Relaxed structures: LiAgCuTaTe4

In LiAgCuTaTe4, every Cu atom was replaced by Na, In, Au or Hg. Each began in the structure of LiAgCuTaTe4, and the atoms and the lattice relaxed within its symmetry.

LiAgCuTaTe4 (P222), relaxed in r2SCAN (VASP):
{"group": "P222", "cell": {"a": 5.986, "b": 6.318, "c": 6.671}, "sites": [["Ag", "1d", 0, 0, 0.5], ["Cu", "1h", 0.5, 0.5, 0.5], ["Li", "1c", 0, 0.5, 0], ["Ta", "1g", 0, 0.5, 0.5], ["Te", "4u", 0.2594, 0.2671, 0.2644]]}

LiAgNaTaTe4 (P222), relaxed in PBEsol (VASP):
{"group": "P222", "cell": {"a": 6.182, "b": 6.621, "c": 7.555}, "sites": [["Ag", "1c", 0, 0.5, 0], ["Li", "1b", 0.5, 0, 0], ["Na", "1h", 0.5, 0.5, 0.5], ["Ta", "1e", 0.5, 0.5, 0], ["Te", "4u", 0.2645, 0.2617, 0.203]]}

LiAgInTaTe4 (P222), unstable to distortion according to a learned potential, relaxed in PBEsol (VASP):
{"group": "P222", "cell": {"a": 5.831, "b": 6.402, "c": 6.844}, "sites": [["Ag", "1d", 0, 0, 0.5], ["In", "1h", 0.5, 0.5, 0.5], ["Li", "1c", 0, 0.5, 0], ["Ta", "1g", 0, 0.5, 0.5], ["Te", "4u", 0.2198, 0.2421, 0.2362]]}

LiAgAuTaTe4 (P222), relaxed in PBEsol (VASP):
{"group": "P222", "cell": {"a": 6.072, "b": 6.263, "c": 6.6}, "sites": [["Ag", "1d", 0, 0, 0.5], ["Au", "1h", 0.5, 0.5, 0.5], ["Li", "1c", 0, 0.5, 0], ["Ta", "1g", 0, 0.5, 0.5], ["Te", "4u", 0.2451, 0.2573, 0.2548]]}

LiAgHgTaTe4 (P222), relaxed in PBEsol (VASP):
{"group": "P222", "cell": {"a": 6.056, "b": 6.487, "c": 7.423}, "sites": [["Ag", "1c", 0, 0.5, 0], ["Hg", "1h", 0.5, 0.5, 0.5], ["Li", "1b", 0.5, 0, 0], ["Ta", "1e", 0.5, 0.5, 0], ["Te", "4u", 0.2665, 0.2658, 0.2213]]}

LiAgNaTaTe4 (P222), held on the lattice of LiAgCuTaTe4, relaxed in r2SCAN (VASP):
{"group": "P222", "cell": {"a": 5.986, "b": 6.318, "c": 6.671}, "sites": [["Ag", "1d", 0, 0, 0.5], ["Li", "1c", 0, 0.5, 0], ["Na", "1h", 0.5, 0.5, 0.5], ["Ta", "1g", 0, 0.5, 0.5], ["Te", "4u", 0.2303, 0.256, 0.2464]]}

LiAgNaTaTe4 (P222), held on the lattice of LiAgCuTaTe4, relaxed in PBEsol (VASP):
{"group": "P222", "cell": {"a": 5.893, "b": 6.185, "c": 6.535}, "sites": [["Ag", "1d", 0, 0, 0.5], ["Li", "1c", 0, 0.5, 0], ["Na", "1h", 0.5, 0.5, 0.5], ["Ta", "1g", 0, 0.5, 0.5], ["Te", "4u", 0.2333, 0.2504, 0.2399]]}
